Relaxed structures from a DFT study of these cases:
- MoCl5 adsorbed on a full inhibitor layer of hexanethiol (bound by HexSH → C6H13S* + ½ H2; 5.6 per nm²) on bare TiN(100)
- the reaction [C6H13S]* + MoCl5 → Cl* + [C6H13S]MoCl4 at a full inhibitor layer of hexanethiol (bound by HexSH → C6H13S* + ½ H2; 5.6 per nm²) on bare TiN(100)
- the reaction MoCl5 → MoCl4* + Cl* at a full inhibitor layer of hexanethiol (bound by HexSH → C6H13S* + ½ H2; 5.6 per nm²) on bare TiN(100)
- MoCl5 adsorbed on a full inhibitor layer of hexanethiol (bound by HexSH → C6H13S* + ½ H2; 5.6 per nm²), less one molecule per cell, on bare TiN(100)
- the reaction MoCl5 → MoCl4* + Cl* at a full inhibitor layer of hexanethiol (bound by HexSH → C6H13S* + ½ H2; 5.6 per nm²), less one molecule per cell, on bare TiN(100)
- the reaction [C6H13S]* + MoCl5 → Cl* + [C6H13S]MoCl4 at a full inhibitor layer of hexanethiol (bound by HexSH → C6H13S* + ½ H2; 5.6 per nm²), less one molecule per cell, on bare TiN(100)

They can include metastable forms and reference structures, such as a clean host or a free molecule. Learned potentials proposed many of the starting structures, and made any amorphous part.

A slab (C54Cl5H117MoN80S9Ti80, net moment 1.5 μB), relaxed in r2SCAN+rVV10 with the first 80 atoms held:
346
Lattice="13.3585 0 0 0 13.3585 0 0 0 32.5" pbc="T T F"
N 0 0 6
N 6.679 0 6
Ti 4.676 0.668 6
Ti 11.355 0.668 6
N 2.672 1.336 6
N 9.351 1.336 6
Ti 0.668 2.004 6
Ti 7.347 2.004 6
N 5.343 2.672 6
N 12.023 2.672 6
Ti 3.34 3.34 6
Ti 10.019 3.34 6
N 1.336 4.008 6
N 8.015 4.008 6
Ti 6.011 4.676 6
Ti 12.691 4.676 6
N 4.008 5.343 6
N 10.687 5.343 6
Ti 2.004 6.011 6
Ti 8.683 6.011 6
N 0 6.679 6
N 6.679 6.679 6
Ti 4.676 7.347 6
Ti 11.355 7.347 6
N 2.672 8.015 6
N 9.351 8.015 6
Ti 0.668 8.683 6
Ti 7.347 8.683 6
N 5.343 9.351 6
N 12.023 9.351 6
Ti 3.34 10.019 6
Ti 10.019 10.019 6
N 1.336 10.687 6
N 8.015 10.687 6
Ti 6.011 11.355 6
Ti 12.691 11.355 6
N 4.008 12.023 6
N 10.687 12.023 6
Ti 2.004 12.691 6
Ti 8.683 12.691 6
Ti 0 0 8.112
Ti 6.679 0 8.112
N 4.676 0.668 8.112
N 11.355 0.668 8.112
Ti 2.672 1.336 8.112
Ti 9.351 1.336 8.112
N 0.668 2.004 8.112
N 7.347 2.004 8.112
Ti 5.343 2.672 8.112
Ti 12.023 2.672 8.112
N 3.34 3.34 8.112
N 10.019 3.34 8.112
Ti 1.336 4.008 8.112
Ti 8.015 4.008 8.112
N 6.011 4.676 8.112
N 12.691 4.676 8.112
Ti 4.008 5.343 8.112
Ti 10.687 5.343 8.112
N 2.004 6.011 8.112
N 8.683 6.011 8.112
Ti 0 6.679 8.112
Ti 6.679 6.679 8.112
N 4.676 7.347 8.112
N 11.355 7.347 8.112
Ti 2.672 8.015 8.112
Ti 9.351 8.015 8.112
N 0.668 8.683 8.112
N 7.347 8.683 8.112
Ti 5.343 9.351 8.112
Ti 12.023 9.351 8.112
N 3.34 10.019 8.112
N 10.019 10.019 8.112
Ti 1.336 10.687 8.112
Ti 8.015 10.687 8.112
N 6.011 11.355 8.112
N 12.691 11.355 8.112
Ti 4.008 12.023 8.112
Ti 10.687 12.023 8.112
N 2.004 12.691 8.112
N 8.683 12.691 8.112
Ti 4.682 0.68 10.223
Ti 11.341 0.658 10.237
Ti 0.681 2.012 10.226
Ti 7.339 1.987 10.232
Ti 3.328 3.345 10.242
Ti 10.034 3.34 10.223
Ti 6.019 4.658 10.208
Ti 12.679 4.673 10.241
Ti 2.02 6.021 10.231
Ti 8.691 5.996 10.216
N 6.676 6.682 10.237
Ti 4.651 7.337 10.23
Ti 11.359 7.361 10.24
Ti 0.664 8.672 10.244
Ti 7.368 8.696 10.234
N 5.343 9.349 10.242
Ti 3.328 10.034 10.213
Ti 10.003 10.012 10.235
Ti 6 11.37 10.222
Ti 12.703 11.356 10.232
Ti 1.987 12.687 10.236
Ti 8.693 12.684 10.234
N 13.351 0.008 10.269
N 2.675 1.331 10.27
N 9.346 1.338 10.268
N 5.337 2.675 10.264
N 12.028 2.662 10.27
N 1.332 4.02 10.271
N 8.022 3.99 10.259
N 4.015 5.337 10.273
N 10.688 5.352 10.268
N 0.003 6.672 10.275
N 2.668 8.024 10.274
N 9.351 8.008 10.266
N 12.018 9.357 10.275
N 1.333 10.679 10.271
N 8.005 10.692 10.271
N 3.997 12.037 10.262
N 10.69 12.01 10.273
N 6.683 13.351 10.268
N 6.079 4.696 12.228
N 8.617 5.961 12.24
Ti 6.68 6.681 12.221
Ti 5.343 9.349 12.229
N 3.39 10.06 12.241
N 11.285 0.631 12.293
N 4.736 0.7 12.251
N 0.73 2.04 12.253
N 7.281 1.969 12.29
N 3.276 3.314 12.303
N 10.079 3.368 12.251
N 12.621 4.645 12.289
N 2.084 6.05 12.263
N 11.412 7.373 12.297
N 0.608 8.653 12.309
N 9.936 9.981 12.285
N 5.932 11.334 12.267
N 12.749 11.386 12.261
N 1.933 12.661 12.292
N 8.739 12.717 12.272
Ti 13.351 0.019 12.382
Ti 2.686 1.323 12.377
Ti 9.345 1.353 12.383
Ti 5.341 2.698 12.38
Ti 12.037 2.654 12.374
Ti 1.334 4.034 12.383
Ti 8.038 3.966 12.363
Ti 4.035 5.331 12.383
Ti 10.665 5.379 12.371
Ti 0.017 6.661 12.382
N 4.682 7.348 12.402
Ti 2.68 8.039 12.399
Ti 9.34 8.008 12.379
N 7.338 8.681 12.42
Ti 12.019 9.366 12.387
Ti 1.356 10.659 12.386
Ti 7.992 10.693 12.388
Ti 10.697 11.999 12.378
Ti 3.989 12.06 12.376
Ti 6.692 13.33 12.375
S 3.592 0.097 14.499
S 12.958 1.42 14.502
S 8.955 2.757 14.506
S 4.981 4.099 14.495
S 0.894 5.436 14.504
S 10.009 6.828 14.509
S 2.305 9.436 14.536
S 11.599 10.754 14.508
S 7.567 12.052 14.512
H 7.886 5.703 14.719
H 12.06 4.557 14.966
H 5.366 11.241 15.135
H 10.798 0.588 15.201
H 6.786 1.938 15.197
H 2.822 3.255 15.15
H 7.345 8.091 15.224
H 0.18 8.511 15.203
H 9.422 9.95 15.166
H 1.415 12.655 15.178
C 8.521 6.29 15.399
C 12.933 4.811 15.582
C 11.762 0.749 15.699
C 7.749 2.091 15.697
C 3.766 3.441 15.674
C 1.103 8.768 15.735
C 10.375 10.096 15.685
C 6.321 11.372 15.659
C 2.375 12.803 15.685
H 8.117 1.109 16.004
H 4.145 2.474 16.014
H 13.289 3.878 16.024
C 7.731 7.434 16.017
H 10.731 9.11 15.995
H 6.674 10.386 15.971
H 2.737 11.819 15.991
H 12.139 13.128 16.003
H 1.532 7.838 16.116
H 8.852 5.596 16.174
H 12.242 6.754 16.162
H 5.93 6.279 16.261
H 3.222 5.363 16.428
H 1.799 1.324 16.548
H 0.318 10.628 16.48
H 9.827 11.985 16.545
H 5.771 13.259 16.522
H 11.171 2.621 16.562
H 7.192 3.977 16.558
C 12.546 5.822 16.647
H 8.398 8.051 16.628
H 5.323 8.652 16.749
C 3.564 4.403 16.831
C 2.233 0.375 16.88
C 11.617 1.679 16.894
C 7.614 3.024 16.891
H 10.666 4.807 16.868
C 6.584 6.911 16.875
C 0.828 9.742 16.873
C 10.212 11.018 16.882
C 6.164 12.294 16.863
H 3.23 0.604 17.275
H 12.614 1.92 17.284
H 8.616 3.239 17.284
H 1.645 3.569 17.301
H 4.523 4.588 17.326
H 0.055 6.055 17.271
H 1.779 10.086 17.289
H 11.197 11.205 17.326
H 7.158 12.492 17.282
C 11.405 5.303 17.513
C 5.76 8.011 17.527
H 8.289 10.276 17.522
H 9.77 0.856 17.649
H 10.267 7.122 17.637
H 12.366 8.84 17.603
H 4.265 11.537 17.568
H 0.379 12.911 17.621
H 5.732 2.287 17.651
H 6.995 6.26 17.656
C 2.549 3.883 17.839
H 4.045 6.771 17.801
C 9.289 10.435 17.947
C 10.781 1.076 18.017
C 6.757 2.447 18.011
C -0.001 9.11 17.988
C 5.274 11.722 17.96
C 1.387 13.132 17.996
H 6.418 8.653 18.129
H 11.78 4.527 18.188
H 3.313 9.142 18.163
H 9.655 9.443 18.244
H 11.211 0.111 18.314
H 7.137 1.456 18.29
H 2.939 2.978 18.32
C 10.703 6.383 18.324
H 0.47 8.169 18.3
H 5.658 10.744 18.266
H 1.815 12.168 18.294
H 1.827 5.826 18.402
C 4.642 7.46 18.402
H 8.933 5.205 18.604
H 4.763 0.243 18.889
H 0.822 1.627 18.939
H 10.227 2.935 18.949
C 2.154 4.902 18.9
H 11.43 6.928 18.934
H 12.802 10.984 18.901
H 8.79 12.304 18.895
H 6.399 4.349 18.967
C 3.733 8.534 18.97
C 1.291 0.677 19.219
C 10.694 1.985 19.236
C 6.739 3.342 19.243
H 0.297 3.864 19.179
C 9.617 5.803 19.219
H 5.07 6.868 19.22
C 13.206 10.011 19.208
C 9.178 11.318 19.183
C 5.194 12.634 19.179
H 8.328 7.55 19.318
H 3.02 5.185 19.508
H 2.912 8.101 19.545
H 6.212 12.855 19.526
H 2.303 0.931 19.559
H 11.709 2.237 19.571
H 7.767 3.461 19.609
H 4.277 9.206 19.636
H 0.841 10.216 19.628
H 10.183 11.5 19.585
C 1.034 4.389 19.801
H 10.08 5.1 19.92
H 13.258 6.222 19.903
H 11.327 9.202 19.865
H 7.3 10.523 19.862
H 4.83 2.743 20.03
C 8.825 6.844 19.991
H 3.4 11.748 19.973
H 12.873 13.138 20.026
H 8.9 1.14 20.064
C 12.314 9.417 20.292
C 8.297 10.723 20.273
C 4.393 12.046 20.334
C 0.519 0.05 20.373
C 9.919 1.376 20.397
C 5.871 2.811 20.374
H 1.439 3.636 20.485
H 6.177 1.786 20.611
C 0.332 5.486 20.587
H 8.052 6.381 20.609
H 12.729 8.452 20.608
H 8.698 9.748 20.567
H 10.374 0.418 20.673
H 9.475 7.422 20.653
H 4.878 11.124 20.676
H 1.002 12.467 20.66
H 3.807 0.59 21.203
H 12.878 5.084 21.198
H 1.025 6.01 21.246
H 11.735 11.29 21.228
H 7.769 12.594 21.242
H 13.258 1.892 21.341
H 9.385 3.24 21.372
H 5.649 4.706 21.409
C 12.158 10.322 21.507
C 8.173 11.611 21.503
C 4.252 12.998 21.512
C 0.411 0.958 21.589
C 9.862 2.287 21.615
C 5.95 3.677 21.622
Cl 6.185 8.358 21.784
H 1.4 1.217 21.974
H 10.866 2.506 21.987
H 6.97 3.699 22.014
H 13.123 10.51 21.983
H 9.149 11.773 21.969
H 5.226 13.217 21.957
Cl 3.55 6.511 22.075
H 7.512 11.166 22.248
Cl 2.484 9.578 22.29
H 11.501 9.874 22.255
H 3.629 12.565 22.296
H 13.215 0.477 22.397
H 9.296 1.831 22.429
H 5.297 3.306 22.413
Mo 4.324 8.513 23.065
Cl 5.126 10.522 23.951
Cl 4.286 7.558 25.083

A slab (C54H117N80S9Ti80), relaxed in r2SCAN+rVV10 with the first 80 atoms held:
340
Lattice="13.3585 0 0 0 13.3585 0 0 0 30" pbc="T T F"
N 0 0 6
N 6.679 0 6
Ti 4.676 0.668 6
Ti 11.355 0.668 6
N 2.672 1.336 6
N 9.351 1.336 6
Ti 0.668 2.004 6
Ti 7.347 2.004 6
N 5.343 2.672 6
N 12.023 2.672 6
Ti 3.34 3.34 6
Ti 10.019 3.34 6
N 1.336 4.008 6
N 8.015 4.008 6
Ti 6.011 4.676 6
Ti 12.691 4.676 6
N 4.008 5.343 6
N 10.687 5.343 6
Ti 2.004 6.011 6
Ti 8.683 6.011 6
N 0 6.679 6
N 6.679 6.679 6
Ti 4.676 7.347 6
Ti 11.355 7.347 6
N 2.672 8.015 6
N 9.351 8.015 6
Ti 0.668 8.683 6
Ti 7.347 8.683 6
N 5.343 9.351 6
N 12.023 9.351 6
Ti 3.34 10.019 6
Ti 10.019 10.019 6
N 1.336 10.687 6
N 8.015 10.687 6
Ti 6.011 11.355 6
Ti 12.691 11.355 6
N 4.008 12.023 6
N 10.687 12.023 6
Ti 2.004 12.691 6
Ti 8.683 12.691 6
Ti 0 0 8.112
Ti 6.679 0 8.112
N 4.676 0.668 8.112
N 11.355 0.668 8.112
Ti 2.672 1.336 8.112
Ti 9.351 1.336 8.112
N 0.668 2.004 8.112
N 7.347 2.004 8.112
Ti 5.343 2.672 8.112
Ti 12.023 2.672 8.112
N 3.34 3.34 8.112
N 10.019 3.34 8.112
Ti 1.336 4.008 8.112
Ti 8.015 4.008 8.112
N 6.011 4.676 8.112
N 12.691 4.676 8.112
Ti 4.008 5.343 8.112
Ti 10.687 5.343 8.112
N 2.004 6.011 8.112
N 8.683 6.011 8.112
Ti 0 6.679 8.112
Ti 6.679 6.679 8.112
N 4.676 7.347 8.112
N 11.355 7.347 8.112
Ti 2.672 8.015 8.112
Ti 9.351 8.015 8.112
N 0.668 8.683 8.112
N 7.347 8.683 8.112
Ti 5.343 9.351 8.112
Ti 12.023 9.351 8.112
N 3.34 10.019 8.112
N 10.019 10.019 8.112
Ti 1.336 10.687 8.112
Ti 8.015 10.687 8.112
N 6.011 11.355 8.112
N 12.691 11.355 8.112
Ti 4.008 12.023 8.112
Ti 10.687 12.023 8.112
N 2.004 12.691 8.112
N 8.683 12.691 8.112
Ti 4.68 0.682 10.22
Ti 11.343 0.659 10.235
Ti 0.681 2.012 10.226
Ti 7.337 1.987 10.231
Ti 3.326 3.345 10.242
Ti 10.034 3.338 10.223
Ti 6.018 4.66 10.204
Ti 12.678 4.672 10.238
Ti 2.018 6.022 10.228
Ti 8.69 5.994 10.216
N 6.677 6.682 10.236
Ti 4.651 7.338 10.23
Ti 11.362 7.358 10.235
Ti 0.663 8.673 10.243
Ti 7.368 8.694 10.234
N 5.343 9.348 10.239
Ti 3.328 10.035 10.21
Ti 10.007 10.008 10.232
Ti 6 11.367 10.217
Ti 12.704 11.357 10.23
Ti 1.987 12.69 10.236
Ti 8.696 12.682 10.233
N 13.352 0.009 10.269
N 2.674 1.334 10.27
N 9.345 1.337 10.265
N 5.337 2.677 10.265
N 12.028 2.662 10.27
N 1.331 4.021 10.271
N 8.022 3.989 10.259
N 4.013 5.338 10.269
N 10.687 5.35 10.264
N 0.004 6.672 10.274
N 2.668 8.026 10.272
N 9.353 8.004 10.269
N 12.019 9.357 10.271
N 1.334 10.681 10.272
N 8.007 10.69 10.262
N 3.997 12.038 10.26
N 10.691 12.009 10.273
N 6.684 13.35 10.267
N 4.733 0.7 12.248
N 6.077 4.694 12.222
Ti 6.68 6.682 12.219
Ti 5.343 9.351 12.224
N 3.39 10.061 12.24
N 11.287 0.631 12.291
N 0.727 2.04 12.262
N 7.279 1.968 12.282
N 3.281 3.319 12.311
N 10.075 3.365 12.268
N 12.622 4.644 12.29
N 8.617 5.962 12.252
N 2.078 6.051 12.268
N 11.413 7.374 12.286
N 0.611 8.657 12.314
N 9.944 9.977 12.287
N 5.935 11.335 12.256
N 12.749 11.386 12.264
N 1.941 12.667 12.303
N 8.735 12.715 12.285
Ti 13.353 0.022 12.378
Ti 2.689 1.326 12.38
Ti 9.342 1.349 12.376
Ti 5.334 2.707 12.37
Ti 12.036 2.652 12.372
Ti 1.332 4.037 12.379
Ti 8.036 3.962 12.354
Ti 4.032 5.341 12.38
Ti 10.668 5.369 12.369
Ti 0.015 6.663 12.379
N 4.681 7.352 12.398
Ti 2.677 8.042 12.393
Ti 9.348 7.994 12.374
N 7.34 8.676 12.425
Ti 12.02 9.368 12.382
Ti 1.358 10.661 12.383
Ti 8.003 10.681 12.375
Ti 10.697 11.997 12.371
Ti 3.985 12.068 12.367
Ti 6.693 13.319 12.354
S 3.621 0.157 14.522
S 12.933 1.416 14.517
S 8.902 2.678 14.522
S 4.987 4.209 14.502
S 0.878 5.451 14.519
S 10.125 6.741 14.507
S 2.323 9.457 14.546
S 11.615 10.731 14.523
S 7.557 11.898 14.522
H 7.871 5.92 14.879
H 5.379 10.91 14.899
H 6.724 1.76 15.03
H 10.76 0.565 15.144
H 12.034 4.63 15.085
H 9.452 9.869 15.145
H 2.812 3.458 15.225
H 1.453 12.722 15.234
H 0.173 8.622 15.25
C 8.755 6.086 15.509
C 6.294 11.021 15.497
C 7.651 1.909 15.597
C 12.959 4.81 15.645
C 11.704 0.736 15.674
C 3.763 3.663 15.727
H 6.678 10.017 15.712
C 10.394 10.035 15.678
C 2.408 12.912 15.737
C 1.125 8.809 15.759
H 8.025 0.916 15.86
H 9.062 5.1 15.866
H 13.31 3.84 16.006
H 10.766 9.055 15.988
H 12.075 13.117 15.994
H 4.125 2.718 16.138
H 1.508 7.845 16.102
H 2.779 11.953 16.104
H 8.02 7.948 16.306
H 3.195 5.628 16.376
H 12.347 6.723 16.405
H 1.804 1.474 16.49
H 11.07 2.606 16.512
H 9.764 11.898 16.534
H 5.511 12.723 16.524
H 6.897 3.672 16.557
H 0.53 10.714 16.553
C 8.439 7.005 16.676
C 7.386 2.735 16.843
C 3.588 4.706 16.819
C 12.715 5.771 16.798
C 5.994 11.775 16.782
C 2.233 0.545 16.879
C 11.501 1.663 16.862
C 0.936 9.768 16.926
C 10.186 10.947 16.875
H 4.568 4.952 17.244
H 6.531 6.15 17.217
H 9.377 7.265 17.179
H 3.219 0.8 17.289
H 12.478 1.905 17.298
H 8.341 3.006 17.31
H 10.769 5.008 17.329
H 0.309 5.982 17.297
H 4.187 10.698 17.269
H 11.159 11.175 17.326
H 6.939 12.032 17.274
H 5.587 1.677 17.388
H 1.914 9.996 17.368
H 9.625 0.826 17.521
H 1.681 3.977 17.502
H 8.3 10.098 17.488
H 12.389 8.996 17.571
H 0.36 13.113 17.593
C 7.499 6.363 17.688
C 11.729 5.217 17.819
C 5.123 10.995 17.757
C 10.612 1.056 17.941
C 6.528 1.988 17.858
C 2.662 4.224 17.928
C 9.278 10.327 17.93
H 7.912 5.391 17.987
C 0.017 9.204 18.004
H 5.627 10.059 18.033
C 1.354 13.351 17.995
H 7.034 1.057 18.149
H 12.096 4.25 18.186
H 9.695 9.363 18.247
H 11.033 0.094 18.26
H 3.053 3.289 18.348
H 0.404 8.235 18.344
H 1.771 12.399 18.347
H 2.111 6.187 18.626
H 11.095 7.104 18.651
H 6.825 8.169 18.652
H 4.313 12.733 18.728
H 0.79 1.9 18.835
H 9.99 2.909 18.845
H 5.724 3.746 18.799
H 8.625 12.165 18.841
C 7.304 7.222 18.929
H 12.838 11.104 18.872
C 2.489 5.244 19.044
C 11.509 6.15 19.003
C 4.829 11.807 19.011
C 6.231 2.82 19.097
C 9.088 11.219 19.148
C 1.209 0.944 19.176
C 10.451 1.963 19.154
C 13.216 10.129 19.204
H 8.288 7.492 19.333
H 11.444 2.229 19.54
H 3.47 5.482 19.475
H 12.478 6.396 19.453
H 5.779 12.124 19.463
H 2.205 1.184 19.573
H 7.178 3.131 19.559
H 9.627 5.316 19.625
H 5.509 6.263 19.612
H 0.844 10.327 19.645
H 3.051 10.759 19.597
H 10.072 11.489 19.555
H 4.457 1.748 19.651
H 0.581 4.522 19.72
H 11.307 9.382 19.843
H 7.28 10.281 19.831
H 12.704 0.162 19.902
H 8.642 1.061 19.881
C 6.489 6.538 20.018
C 5.38 2.095 20.131
C 10.6 5.559 20.072
C 3.999 11.07 20.05
C 1.559 4.769 20.152
C 8.252 10.575 20.245
C 0.345 0.381 20.296
C 9.628 1.339 20.272
H 6.977 5.595 20.292
C 12.295 9.568 20.279
H 4.513 10.145 20.337
H 11.02 4.605 20.407
H 5.902 1.188 20.463
H 10.101 0.401 20.584
H 1.948 3.833 20.571
H 12.668 8.589 20.599
H 8.734 9.643 20.564
H 0.757 12.776 20.617
H 0.998 6.74 20.863
H 4.508 3.87 21.019
H 9.98 7.437 20.968
H 5.805 8.34 21.014
H 3.226 12.85 21.016
H 13.169 2.28 21.202
H 8.967 3.187 21.2
H 11.769 11.462 21.203
H 7.543 12.409 21.163
C 5.043 2.968 21.331
C 1.39 5.799 21.26
C 10.402 6.475 21.271
C 6.31 7.402 21.258
C 3.728 11.917 21.287
C 0.234 1.315 21.492
C 9.46 2.252 21.479
C 12.157 10.481 21.49
C 8.043 11.48 21.451
H 2.348 6.021 21.736
H 7.277 7.656 21.7
H 5.951 3.289 21.849
H 11.354 6.679 21.768
H 4.662 12.182 21.789
H 1.218 1.51 21.929
H 10.429 2.51 21.915
H 8.998 11.751 21.908
H 0.704 5.45 22.035
H 9.728 6.031 22.007
H 5.718 6.893 22.021
H 13.125 10.642 21.972
H 3.096 11.395 22.008
H 4.415 2.441 22.053
H 11.479 10.058 22.235
H 7.431 10.994 22.215
H 12.959 0.893 22.275
H 8.86 1.777 22.258
